Relaxed structures from a DFT study of Si on N's site in Si3N4 (P63/m)

They can include metastable forms and reference structures, such as a clean host or a free molecule. Learned potentials proposed many of the starting structures, and made any amorphous part.

A periodic cell (N95Si73, charge +2, net moment 1 μB), relaxed in HSE06:
168
Lattice="0 -13.1593 0 11.3963 -6.5797 0 -3.7988 6.5797 11.6104" pbc="T T T"
N 8.616 -15.325 0.714
Si 5.385 -14.686 0.717
Si 10.029 -14.334 0.691
N 5.169 -12.97 0.712
N 1.371 -11.197 0.714
N 8.992 -11.194 0.735
Si -0.2 -10.485 0.694
N 0.006 -8.783 0.653
N 4.811 -8.763 0.731
Si 1.583 -8.103 0.697
Si 9.189 -8.081 0.74
N 1.421 -6.383 0.714
N 8.993 -6.36 0.729
N 5.174 -4.56 0.707
Si 3.577 -3.895 0.715
N 1.051 -2.196 0.708
N 3.796 -2.189 0.729
Si 2.43 -1.145 0.716
Si 7.399 -10.508 0.758
Si 6.197 -7.726 0.754
N 7.595 -8.772 0.896
N 10.049 -13.409 2.141
Si 9.865 -11.707 2.141
Si 3.959 -9.268 2.15
Si 8.98 -5.353 2.134
N 10.384 -17.528 2.15
Si 7.812 -15.792 2.171
N 6.224 -15.115 2.174
N 2.377 -13.364 2.173
Si 5.126 -12.049 2.166
Si 2.188 -11.646 2.17
N 6.591 -11.11 2.176
N 3.783 -10.975 2.177
N 2.389 -8.57 2.152
N 10.125 -8.498 2.158
N 6.088 -6.707 2.164
Si 1.409 -5.453 2.171
Si 5.993 -4.973 2.161
N 0.028 -4.41 2.173
N 2.786 -4.409 2.174
N 7.596 -4.351 2.177
Si 0.289 -2.718 2.155
N 8.612 -15.299 3.626
Si 5.379 -14.699 3.626
Si 10.036 -14.319 3.619
N 5.142 -12.985 3.622
N 9.039 -11.406 3.614
N 1.354 -11.206 3.624
Si 7.427 -10.907 3.645
Si -0.212 -10.479 3.619
N 0.004 -8.78 3.617
N 4.682 -8.708 3.622
Si 1.586 -8.113 3.62
Si 9.612 -7.858 3.62
N 1.441 -6.391 3.627
N 9.103 -6.259 3.619
N 5.175 -4.529 3.622
Si 3.568 -3.89 3.627
N 1.053 -2.197 3.622
N 3.789 -2.19 3.634
Si 2.434 -1.139 3.626
Si 5.892 -7.502 3.651
Si 7.582 -8.794 4.257
Si 5.086 -12.091 5.096
Si 2.177 -11.648 5.08
N 6.581 -11.225 5.111
N 3.775 -10.982 5.077
Si 3.949 -9.277 5.088
N 2.389 -8.569 5.091
N -1.353 -6.825 5.098
N 5.955 -6.639 5.131
Si 1.415 -5.457 5.083
Si 8.976 -5.343 5.098
Si -1.524 -5.126 5.088
Si 5.969 -4.92 5.106
N 0.034 -4.41 5.079
N 2.787 -4.406 5.089
N 7.59 -4.345 5.078
Si 0.325 -2.726 5.095
Si 7.812 -2.625 5.081
N 6.217 -1.957 5.087
N -1.208 -1.875 5.105
N 2.377 -0.206 5.084
N -1.014 2.209 5.089
N 7.585 -8.767 6.135
N 8.612 -15.319 6.539
N 1.365 -11.201 6.537
N 9.003 -11.182 6.509
Si 7.389 -10.607 6.496
Si -0.205 -10.482 6.547
N 4.81 -8.784 6.519
Si 1.582 -8.104 6.547
Si 9.261 -8.038 6.507
Si 6.103 -7.662 6.502
N 1.425 -6.381 6.541
N 8.976 -6.352 6.516
N 3.786 -2.187 6.543
Si 2.433 -1.137 6.548
N 5.13 -12.993 6.56
N 0.004 -8.78 6.562
Si -1.367 -7.75 6.551
N 5.173 -4.506 6.572
Si 3.562 -3.885 6.556
N 1.064 -2.201 6.552
Si 5.377 -1.544 6.551
Si 5.156 -12.019 7.983
N 3.794 -10.968 7.982
N 6.58 -10.987 7.952
Si 3.999 -9.262 7.991
N 2.428 -8.551 7.988
N -1.405 -6.783 7.986
N 6.185 -6.777 7.959
Si 1.384 -5.431 7.991
Si -1.578 -5.066 7.987
Si 6.003 -5.029 7.99
N 0.003 -4.388 7.978
N 2.773 -4.401 8.004
N 7.597 -4.379 7.983
Si 0.225 -2.682 7.984
Si 7.807 -2.662 7.989
N -1.384 -1.971 7.95
N 6.222 -1.969 7.999
N 2.386 -0.201 8
Si -2.425 1.169 7.994
Si 2.201 1.518 7.989
N -1.021 2.169 7.985
N 7.594 -8.773 9.315
Si 7.39 -10.491 9.411
N -0.001 -8.772 9.439
N 4.821 -8.758 9.425
Si 1.589 -8.098 9.438
Si -1.379 -7.733 9.438
Si 6.211 -7.733 9.413
N 1.412 -6.373 9.439
N -2.424 -4.604 9.422
N 5.167 -4.614 9.442
N 1.01 -2.164 9.433
Si -2.211 -1.515 9.415
Si 5.388 -1.519 9.447
Si 2.416 -1.149 9.45
N -2.398 0.202 9.425
N 5.211 0.205 9.435
N 1.37 1.967 9.436
Si -0.212 2.674 9.437
N -2.785 4.412 9.436
Si 3.584 -3.906 9.455
N 3.796 -2.191 9.478
Si 5.176 -11.999 10.873
N 3.799 -10.965 10.881
N 6.58 -10.983 10.86
Si 4.007 -9.25 10.88
N 2.429 -8.546 10.882
N -1.412 -6.779 10.88
N 6.201 -6.79 10.861
Si 1.378 -5.426 10.888
Si -1.588 -5.06 10.877
Si 6.012 -5.066 10.88
N 0.001 -4.384 10.879
N 2.784 -4.397 10.914
N 7.597 -4.389 10.881
Si 0.208 -2.674 10.878
Si 7.81 -2.675 10.882
N -1.379 -1.975 10.859
N 6.215 -1.97 10.907
N 2.395 -0.208 10.909
Si -2.418 1.152 10.881
Si 2.207 1.525 10.885
N -1.022 2.171 10.881

A periodic cell (N95Si73, charge +1), relaxed in HSE06:
168
Lattice="0 -13.1593 0 11.3963 -6.5797 0 -3.7988 6.5797 11.6104" pbc="T T T"
N -0.001 -8.773 0.637
N 8.612 -15.322 0.711
Si 5.385 -14.687 0.717
Si 10.023 -14.327 0.688
N 5.158 -12.974 0.708
N 1.365 -11.198 0.711
N 8.988 -11.195 0.732
Si -0.203 -10.474 0.688
N 4.804 -8.766 0.732
Si 1.574 -8.097 0.688
N 1.417 -6.377 0.711
N 8.999 -6.357 0.732
N 5.178 -4.56 0.708
Si 3.58 -3.9 0.717
N 1.058 -2.204 0.709
N 3.798 -2.193 0.729
Si 2.428 -1.151 0.717
Si 7.394 -10.509 0.764
Si 9.202 -8.08 0.764
Si 6.194 -7.729 0.764
N 7.597 -8.773 0.901
N 10.383 -17.498 2.139
N 10.043 -13.403 2.14
Si 9.856 -11.695 2.149
Si 3.936 -9.268 2.149
N 2.364 -8.576 2.139
Si 8.998 -5.355 2.149
Si 7.812 -15.801 2.17
N 6.228 -15.111 2.173
N 2.374 -13.369 2.173
Si 5.117 -12.051 2.165
Si 2.179 -11.651 2.17
N 6.581 -11.126 2.169
N 3.771 -10.978 2.172
N 10.142 -8.476 2.169
N 6.067 -6.716 2.169
Si 1.402 -5.446 2.17
Si 5.997 -4.986 2.166
N 0.024 -4.403 2.172
N 2.792 -4.418 2.173
N 7.599 -4.356 2.172
Si 0.279 -2.701 2.166
N 8.61 -15.299 3.625
Si 5.383 -14.698 3.627
Si 10.031 -14.313 3.618
N 5.125 -12.989 3.621
N 9.021 -11.396 3.615
N 1.345 -11.211 3.625
Si -0.218 -10.474 3.618
N -0.001 -8.773 3.617
N 4.612 -8.694 3.615
Si 1.581 -8.11 3.618
N 1.438 -6.388 3.625
N 9.157 -6.228 3.615
N 5.181 -4.524 3.621
Si 3.572 -3.893 3.627
N 1.088 -2.225 3.621
N 3.798 -2.193 3.634
Si 2.439 -1.147 3.627
Si 7.396 -10.873 3.653
Si 9.516 -7.897 3.653
Si 5.878 -7.549 3.653
Si 7.597 -8.773 4.196
Si 5.084 -12.097 5.101
Si 2.171 -11.655 5.081
N 6.582 -11.267 5.123
N 3.768 -10.989 5.08
Si 3.935 -9.28 5.081
N 2.37 -8.576 5.096
N -1.357 -6.817 5.096
N 5.944 -6.647 5.123
Si 1.409 -5.451 5.081
Si 8.988 -5.348 5.081
Si -1.529 -5.111 5.081
Si 5.974 -4.934 5.101
N 0.034 -4.401 5.08
N 2.795 -4.416 5.088
N 7.592 -4.349 5.08
Si 0.336 -2.707 5.101
Si 7.813 -2.633 5.081
N 6.224 -1.95 5.088
N -1.132 -1.824 5.123
N 2.374 -0.213 5.088
N -1.016 2.235 5.096
N 7.597 -8.773 6.127
N 8.61 -15.317 6.54
N 1.361 -11.203 6.54
N 9.003 -11.178 6.51
Si 7.385 -10.597 6.482
Si -0.207 -10.475 6.549
N 4.81 -8.788 6.51
Si 1.576 -8.1 6.549
Si -1.372 -7.743 6.549
Si 6.123 -7.677 6.482
N 1.422 -6.378 6.54
N 8.976 -6.352 6.51
N 3.798 -2.193 6.544
Si -2.114 -1.464 6.482
N 5.112 -13 6.569
N -0.001 -8.773 6.573
N 5.178 -4.508 6.569
Si 3.567 -3.89 6.554
N 1.103 -2.231 6.569
Si 5.383 -1.545 6.554
Si 2.444 -1.144 6.554
N 6.58 -10.988 7.948
N 6.186 -6.784 7.948
N -1.373 -1.966 7.948
Si 5.157 -12.019 7.984
N 3.793 -10.968 7.984
Si 4.002 -9.261 7.983
N 2.428 -8.549 7.987
N -1.409 -6.78 7.987
Si 1.384 -5.43 7.99
Si -1.579 -5.062 7.983
Si 6.005 -5.037 7.984
N 0.003 -4.389 7.984
N 2.78 -4.409 8.004
N 7.597 -4.381 7.984
Si 0.231 -2.683 7.984
Si 7.808 -2.665 7.99
N 6.226 -1.967 8.005
N 2.388 -0.203 8.004
Si -2.425 1.164 7.983
Si 2.202 1.516 7.99
N -1.022 2.171 7.987
N 7.597 -8.773 9.31
Si 7.388 -10.491 9.404
N -0.001 -8.773 9.44
N 4.821 -8.757 9.421
Si 1.589 -8.098 9.437
Si -1.38 -7.733 9.437
Si 6.213 -7.733 9.404
N 1.411 -6.374 9.438
N -2.425 -4.605 9.421
N 5.169 -4.616 9.438
N 1.014 -2.168 9.438
Si -2.207 -1.515 9.404
N -2.398 0.203 9.421
N 5.211 0.206 9.438
N 1.37 1.965 9.438
Si -0.212 2.672 9.437
N -2.784 4.41 9.438
Si 3.586 -3.91 9.455
N 3.798 -2.193 9.48
Si 5.39 -1.518 9.455
Si 2.417 -1.151 9.455
Si 5.178 -12.001 10.879
N 3.8 -10.965 10.878
N 6.578 -10.978 10.854
Si 4.008 -9.251 10.876
N 2.43 -8.546 10.881
N -1.413 -6.781 10.881
N 6.196 -6.788 10.854
Si 1.375 -5.426 10.888
Si -1.591 -5.061 10.876
Si 6.01 -5.064 10.879
N -0.003 -4.385 10.878
N 2.783 -4.4 10.913
N 7.596 -4.388 10.878
Si 0.205 -2.674 10.879
Si 7.809 -2.675 10.888
N -1.381 -1.973 10.854
N 6.216 -1.969 10.913
N 2.394 -0.211 10.913
Si -2.42 1.154 10.876
Si 2.209 1.522 10.888
N -1.02 2.168 10.881

A periodic cell (N95Si73, charge -1), relaxed in HSE06:
168
Lattice="0 -13.1593 0 11.3963 -6.5797 0 -3.7988 6.5797 11.6104" pbc="T T T"
N 1.436 -6.385 0.646
N 8.618 -15.34 0.73
Si 5.414 -14.663 0.72
Si 10.022 -14.319 0.726
N 5.255 -12.947 0.737
N 1.352 -11.236 0.714
N 8.974 -11.197 0.73
Si -0.216 -10.505 0.723
Si 7.395 -10.486 0.74
N -0.011 -8.787 0.716
N 4.814 -8.76 0.729
N 7.594 -8.771 0.74
Si 1.59 -8.122 0.72
Si 9.186 -8.106 0.726
Si 6.21 -7.732 0.737
N 8.981 -6.387 0.712
N 5.151 -4.597 0.721
Si 3.589 -3.83 0.686
N 1.009 -2.14 0.713
N 3.824 -2.13 0.661
Si 2.42 -1.134 0.716
N 2.362 -8.852 2.088
Si 1.438 -5.38 2.096
N 0 -4.381 2.145
N 2.718 -4.154 2.099
N 10.359 -17.618 2.158
Si 7.803 -15.843 2.177
N 6.226 -15.138 2.174
N 2.39 -13.363 2.173
N 10.007 -13.375 2.184
Si 5.217 -12.032 2.195
Si 2.215 -11.64 2.167
Si 9.823 -11.645 2.179
N 3.83 -11.029 2.188
N 6.595 -10.986 2.189
Si 4.013 -9.321 2.162
N 10.021 -8.549 2.176
N 6.161 -6.78 2.187
Si 8.941 -5.448 2.165
Si 5.968 -5.049 2.184
N 7.574 -4.396 2.173
Si 0.222 -2.67 2.172
N 8.601 -15.339 3.629
Si 5.397 -14.694 3.634
Si 10.02 -14.338 3.627
N 5.27 -12.975 3.637
N 1.363 -11.22 3.627
N 8.983 -11.191 3.63
Si -0.252 -10.577 3.622
Si 7.399 -10.484 3.636
N -0.068 -8.876 3.624
N 4.803 -8.804 3.631
N 7.583 -8.768 3.633
Si 1.574 -8.402 3.628
Si 9.18 -8.106 3.626
Si 6.181 -7.741 3.632
Si 2.504 -6.488 3.631
N 8.977 -6.386 3.621
N 5.147 -4.558 3.631
Si 3.533 -3.866 3.63
N 3.805 -2.155 3.63
N 1.001 -2.145 3.629
Si 2.416 -1.143 3.629
Si 5.217 -12.033 5.08
Si 2.215 -11.641 5.088
N 3.83 -11.031 5.078
N 6.595 -10.987 5.083
Si 4.014 -9.323 5.099
N -1.389 -6.794 5.069
N 6.16 -6.78 5.078
Si 8.942 -5.447 5.075
Si -1.574 -5.065 5.081
Si 5.968 -5.049 5.077
N -0.001 -4.381 5.116
N 7.574 -4.395 5.078
Si 0.221 -2.67 5.086
Si 7.803 -2.683 5.082
N -1.376 -1.971 5.076
N 6.226 -1.978 5.094
N 2.391 -0.205 5.086
N -1.037 2.121 5.086
N 2.364 -8.852 5.169
Si 1.438 -5.379 5.165
N 2.718 -4.153 5.161
N 8.618 -15.337 6.527
N 5.255 -12.948 6.541
N 1.353 -11.235 6.54
N 8.972 -11.198 6.531
Si -0.214 -10.502 6.52
Si 7.392 -10.488 6.534
N -0.008 -8.785 6.529
N 4.816 -8.764 6.533
N 7.591 -8.773 6.529
Si 1.593 -8.12 6.536
Si 9.184 -8.107 6.525
Si -1.373 -7.737 6.526
Si 6.209 -7.733 6.528
N 8.979 -6.388 6.524
N 5.152 -4.597 6.541
N 1.007 -2.14 6.545
Si 5.413 -1.504 6.548
Si 2.419 -1.135 6.543
N 1.438 -6.383 6.616
Si 3.59 -3.83 6.574
N 3.824 -2.131 6.6
Si 5.183 -12 7.983
N 3.797 -10.969 7.979
N 6.58 -10.978 7.985
Si 4.006 -9.254 7.986
N 2.427 -8.557 8.003
N -1.409 -6.782 7.974
N 6.176 -6.782 7.98
Si 1.397 -5.422 8.029
Si -1.582 -5.057 7.981
Si 5.998 -5.056 7.982
N 0.009 -4.384 8.003
N 2.78 -4.371 8.016
N 7.593 -4.387 7.974
Si 0.214 -2.667 7.986
Si 7.818 -2.675 7.983
N -1.378 -1.978 7.974
N 6.24 -1.968 7.996
N 2.395 -0.198 8.002
Si -2.426 1.152 7.962
Si 2.204 1.518 7.988
N -1.027 2.175 7.969
Si 7.386 -10.482 9.434
N 0.008 -8.763 9.412
N 4.824 -8.76 9.434
N 7.596 -8.768 9.43
Si 1.599 -8.092 9.443
Si -1.371 -7.728 9.425
Si 6.217 -7.731 9.433
N -2.427 -4.607 9.428
N 5.174 -4.607 9.442
N 1.017 -2.166 9.44
Si -2.208 -1.518 9.422
Si 5.394 -1.517 9.438
Si 2.42 -1.149 9.446
N -2.386 0.204 9.399
N 5.208 0.206 9.43
N 1.369 1.973 9.434
Si -0.212 2.684 9.411
N -2.772 4.409 9.43
N 1.423 -6.368 9.475
Si 3.592 -3.895 9.458
N 3.804 -2.183 9.462
Si -2.403 1.155 10.844
Si 5.17 -12.01 10.88
N 3.793 -10.969 10.883
N 6.571 -10.99 10.879
Si 4.017 -9.257 10.885
N 2.443 -8.549 10.886
N -1.403 -6.776 10.868
N 6.185 -6.785 10.886
Si 1.387 -5.416 10.911
Si -1.594 -5.06 10.878
Si 6.017 -5.059 10.889
N -0.001 -4.386 10.901
N 2.783 -4.392 10.904
N 7.607 -4.385 10.869
Si 0.204 -2.67 10.886
Si 7.816 -2.669 10.882
N -1.38 -1.981 10.863
N 6.226 -1.972 10.886
N 2.38 -0.201 10.898
Si 2.196 1.524 10.89
N -1.021 2.207 10.855

A periodic cell (N95Si73, charge +2, net moment 1 μB), relaxed in DD-r2SCAN (24.8% exact exchange):
168
Lattice="0 -13.1054 0 11.3496 -6.5527 0 -3.7832 6.5527 11.5686" pbc="T T T"
N 8.578 -15.264 0.712
Si 5.361 -14.623 0.715
Si 9.987 -14.278 0.689
N 5.148 -12.914 0.71
N 1.367 -11.153 0.712
N 8.957 -11.15 0.733
Si -0.197 -10.443 0.693
N 0.006 -8.748 0.653
N 4.789 -8.73 0.728
Si 1.576 -8.069 0.696
Si 9.15 -8.046 0.737
N 1.415 -6.356 0.712
N 8.956 -6.333 0.727
N 5.155 -4.543 0.705
Si 3.566 -3.881 0.713
N 1.044 -2.189 0.706
N 3.781 -2.181 0.727
Si 2.417 -1.144 0.714
Si 7.371 -10.466 0.755
Si 6.17 -7.697 0.751
N 7.564 -8.737 0.89
N 10.343 -17.456 2.143
N 10.008 -13.358 2.134
Si 9.826 -11.662 2.134
Si 3.941 -9.231 2.143
N 2.377 -8.535 2.145
Si 8.943 -5.33 2.127
Si 0.285 -2.709 2.147
Si 7.777 -15.728 2.164
N 6.196 -15.051 2.167
N 2.366 -13.313 2.166
Si 5.107 -11.997 2.159
Si 2.18 -11.602 2.162
N 6.566 -11.063 2.169
N 3.767 -10.931 2.169
N 10.082 -8.463 2.151
N 6.062 -6.683 2.157
Si 1.406 -5.43 2.163
Si 5.97 -4.956 2.154
N 0.029 -4.394 2.165
N 2.777 -4.391 2.166
N 7.565 -4.333 2.169
N 8.575 -15.238 3.614
Si 5.355 -14.635 3.613
Si 9.993 -14.264 3.607
N 5.12 -12.93 3.609
N 9.005 -11.361 3.602
N 1.349 -11.163 3.611
Si 7.4 -10.863 3.631
Si -0.209 -10.437 3.606
N 0.004 -8.745 3.605
N 4.662 -8.676 3.61
Si 1.579 -8.079 3.608
Si 9.581 -7.82 3.607
Si 5.866 -7.475 3.637
N 1.435 -6.364 3.614
N 9.063 -6.233 3.607
N 5.156 -4.511 3.609
Si 3.557 -3.875 3.614
N 1.046 -2.191 3.609
N 3.773 -2.181 3.621
Si 2.421 -1.138 3.613
Si 7.551 -8.759 4.245
Si 5.068 -12.039 5.078
Si 2.168 -11.604 5.062
N 6.557 -11.178 5.092
N 3.759 -10.938 5.06
Si 3.93 -9.24 5.069
N 2.378 -8.534 5.073
N -1.347 -6.801 5.079
N 5.928 -6.616 5.113
Si 1.412 -5.434 5.065
Si 8.939 -5.319 5.08
Si -1.516 -5.108 5.07
Si 5.945 -4.904 5.087
N 0.034 -4.393 5.061
N 2.779 -4.388 5.071
N 7.558 -4.328 5.06
Si 0.319 -2.716 5.077
Si 7.776 -2.614 5.063
N -1.208 -1.867 5.086
N 6.189 -1.947 5.068
N 2.365 -0.209 5.066
N -1.008 2.2 5.071
N 7.554 -8.732 6.114
N 8.574 -15.258 6.515
N 5.11 -12.937 6.537
N 1.361 -11.157 6.513
N 8.969 -11.138 6.486
Si 7.361 -10.566 6.474
Si -0.202 -10.44 6.523
N 4.788 -8.75 6.496
N 0.004 -8.745 6.538
Si 1.575 -8.069 6.524
Si 9.222 -8.003 6.485
Si -1.363 -7.721 6.527
Si 6.074 -7.633 6.48
N 1.419 -6.354 6.517
N 8.938 -6.325 6.493
N 5.154 -4.49 6.549
Si 3.551 -3.871 6.532
N 1.057 -2.194 6.529
N 3.771 -2.179 6.519
Si 5.354 -1.534 6.527
Si 2.42 -1.136 6.525
N 6.555 -10.941 7.924
N 6.159 -6.753 7.931
N 0.003 -4.371 7.95
N -1.381 -1.963 7.922
Si 5.136 -11.968 7.954
N 3.778 -10.925 7.954
Si 3.979 -9.225 7.963
N 2.416 -8.516 7.96
N -1.4 -6.758 7.957
Si 1.38 -5.408 7.962
Si -1.57 -5.049 7.958
Si 5.98 -5.011 7.962
N 2.764 -4.382 7.975
N 7.565 -4.362 7.955
Si 0.221 -2.672 7.956
Si 7.772 -2.651 7.96
N 6.194 -1.96 7.97
N 2.376 -0.204 7.971
Si -2.414 1.166 7.966
Si 2.192 1.508 7.961
N -1.015 2.161 7.957
N 7.563 -8.738 9.283
Si 7.362 -10.45 9.378
N -0.002 -8.737 9.405
N 4.799 -8.724 9.392
Si 1.581 -8.063 9.405
Si -1.376 -7.704 9.404
Si 6.183 -7.704 9.38
N 1.406 -6.346 9.405
N -2.412 -4.587 9.388
N 5.148 -4.596 9.409
Si 3.572 -3.892 9.421
N 1.004 -2.158 9.399
N 3.78 -2.182 9.443
Si -2.203 -1.507 9.382
Si 5.365 -1.511 9.413
Si 2.404 -1.147 9.416
N -2.388 0.203 9.391
N 5.189 0.206 9.401
N 1.366 1.957 9.402
Si -0.208 2.661 9.403
N -2.776 4.392 9.402
Si 5.156 -11.949 10.834
N 3.784 -10.92 10.842
N 6.555 -10.937 10.821
Si 3.988 -9.212 10.841
N 2.417 -8.51 10.844
N -1.406 -6.755 10.841
N 6.175 -6.765 10.822
Si 1.373 -5.402 10.849
Si -1.581 -5.043 10.838
Si 5.988 -5.048 10.841
N 0 -4.367 10.84
N 7.566 -4.372 10.842
Si 0.204 -2.664 10.839
Si 7.775 -2.665 10.843
N -1.375 -1.967 10.82
Si -2.406 1.149 10.842
Si 2.199 1.515 10.846
N -1.016 2.163 10.842
N 2.774 -4.379 10.875
N 6.188 -1.962 10.867
N 2.385 -0.21 10.87

A periodic cell (N95Si73, charge +1), relaxed in DD-r2SCAN (24.8% exact exchange):
168
Lattice="0 -13.1054 0 11.3496 -6.5527 0 -3.7832 6.5527 11.5686" pbc="T T T"
N -0.001 -8.737 0.637
N 8.575 -15.26 0.709
Si 5.362 -14.624 0.715
Si 9.98 -14.27 0.686
N 5.137 -12.918 0.706
N 1.361 -11.154 0.709
N 8.953 -11.15 0.73
Si -0.199 -10.432 0.686
N 4.782 -8.732 0.73
Si 1.567 -8.062 0.686
N 1.411 -6.349 0.709
N 8.962 -6.329 0.73
N 5.16 -4.543 0.706
Si 3.569 -3.885 0.715
N 1.051 -2.197 0.706
N 3.783 -2.184 0.727
Si 2.417 -1.149 0.715
Si 7.366 -10.467 0.761
Si 9.164 -8.045 0.761
Si 6.167 -7.699 0.761
N 7.566 -8.737 0.895
N 10.342 -17.426 2.132
N 10.002 -13.35 2.132
Si 9.817 -11.649 2.141
Si 3.918 -9.23 2.141
N 2.353 -8.541 2.132
Si 8.962 -5.331 2.141
Si 7.778 -15.735 2.162
N 6.2 -15.048 2.166
N 2.364 -13.317 2.166
Si 5.098 -11.999 2.158
Si 2.17 -11.607 2.162
N 6.556 -11.08 2.162
N 3.755 -10.934 2.164
N 10.099 -8.44 2.162
N 6.042 -6.691 2.162
Si 1.399 -5.422 2.162
Si 5.975 -4.968 2.158
N 0.024 -4.386 2.164
N 2.783 -4.399 2.166
N 7.569 -4.338 2.164
Si 0.276 -2.69 2.158
N 8.573 -15.237 3.612
Si 5.36 -14.634 3.614
Si 9.989 -14.257 3.606
N 5.104 -12.933 3.608
N 8.987 -11.351 3.602
N 1.342 -11.167 3.612
Si 7.368 -10.83 3.639
Si -0.215 -10.432 3.606
N -0.001 -8.737 3.604
N 4.592 -8.66 3.602
Si 1.574 -8.075 3.606
Si 9.477 -7.861 3.639
Si 5.852 -7.519 3.639
N 1.432 -6.36 3.612
N 9.119 -6.2 3.602
N 5.163 -4.506 3.608
Si 3.561 -3.878 3.614
N 1.081 -2.218 3.608
N 3.783 -2.184 3.621
Si 2.426 -1.146 3.614
Si 7.566 -8.737 4.179
Si 5.066 -12.045 5.082
Si 2.163 -11.611 5.063
N 6.559 -11.22 5.105
N 3.752 -10.944 5.062
Si 3.916 -9.242 5.064
N 2.359 -8.541 5.078
N -1.351 -6.792 5.078
N 5.919 -6.623 5.105
Si 1.407 -5.426 5.063
Si 8.953 -5.323 5.064
Si -1.521 -5.092 5.064
Si 5.951 -4.918 5.082
N 0.035 -4.383 5.062
N 2.787 -4.397 5.07
N 7.561 -4.331 5.062
Si 0.331 -2.695 5.082
Si 7.778 -2.621 5.063
N 6.197 -1.94 5.07
N -1.13 -1.815 5.105
N 2.364 -0.216 5.07
N -1.01 2.227 5.078
N 7.566 -8.737 6.106
N 8.573 -15.255 6.517
N 5.092 -12.943 6.545
N 1.358 -11.158 6.516
N 8.969 -11.133 6.487
Si 7.358 -10.555 6.46
Si -0.203 -10.432 6.525
N 4.789 -8.754 6.487
N -0.001 -8.737 6.549
Si 1.569 -8.065 6.525
Si -1.368 -7.714 6.525
Si 6.095 -7.648 6.46
N 1.417 -6.35 6.516
N 8.939 -6.324 6.487
N 5.16 -4.492 6.545
Si 3.557 -3.875 6.531
N 1.096 -2.223 6.545
N 3.782 -2.184 6.521
Si -2.106 -1.455 6.46
Si 5.36 -1.534 6.531
Si 2.431 -1.143 6.531
N 6.555 -10.942 7.919
N 6.162 -6.759 7.92
N -1.369 -1.957 7.919
Si 5.138 -11.968 7.955
N 3.777 -10.923 7.955
Si 3.983 -9.223 7.954
N 2.417 -8.514 7.959
N -1.403 -6.755 7.959
Si 1.381 -5.406 7.961
Si -1.571 -5.044 7.954
Si 5.982 -5.019 7.955
N 0.004 -4.372 7.955
N 2.771 -4.39 7.976
N 7.566 -4.363 7.956
Si 0.228 -2.672 7.955
Si 7.773 -2.653 7.961
N 6.198 -1.957 7.976
N 2.378 -0.206 7.976
Si -2.414 1.162 7.954
Si 2.194 1.506 7.961
N -1.016 2.163 7.959
N 7.566 -8.737 9.279
Si 7.361 -10.449 9.371
N -0.001 -8.737 9.407
N 4.799 -8.722 9.387
Si 1.582 -8.063 9.404
Si -1.376 -7.703 9.404
Si 6.186 -7.703 9.371
N 1.405 -6.346 9.404
N -2.413 -4.587 9.387
N 5.15 -4.598 9.405
Si 3.575 -3.894 9.421
N 1.008 -2.161 9.405
N 3.783 -2.184 9.445
Si -2.199 -1.506 9.371
Si 5.367 -1.51 9.421
Si 2.406 -1.149 9.421
N -2.388 0.204 9.387
N 5.189 0.207 9.405
N 1.367 1.955 9.404
Si -0.208 2.66 9.404
N -2.774 4.391 9.404
Si 5.158 -11.95 10.84
N 3.785 -10.92 10.839
N 6.553 -10.932 10.816
Si 3.989 -9.213 10.838
N 2.418 -8.51 10.842
N -1.407 -6.756 10.842
N 6.172 -6.763 10.816
Si 1.371 -5.402 10.849
Si -1.584 -5.044 10.838
Si 5.987 -5.046 10.84
N -0.003 -4.367 10.839
N 7.566 -4.371 10.839
Si 0.202 -2.663 10.84
Si 7.775 -2.664 10.849
N -1.377 -1.964 10.816
Si -2.408 1.151 10.837
Si 2.201 1.513 10.849
N -1.013 2.16 10.842
N 2.774 -4.381 10.874
N 6.189 -1.96 10.874
N 2.385 -0.212 10.874
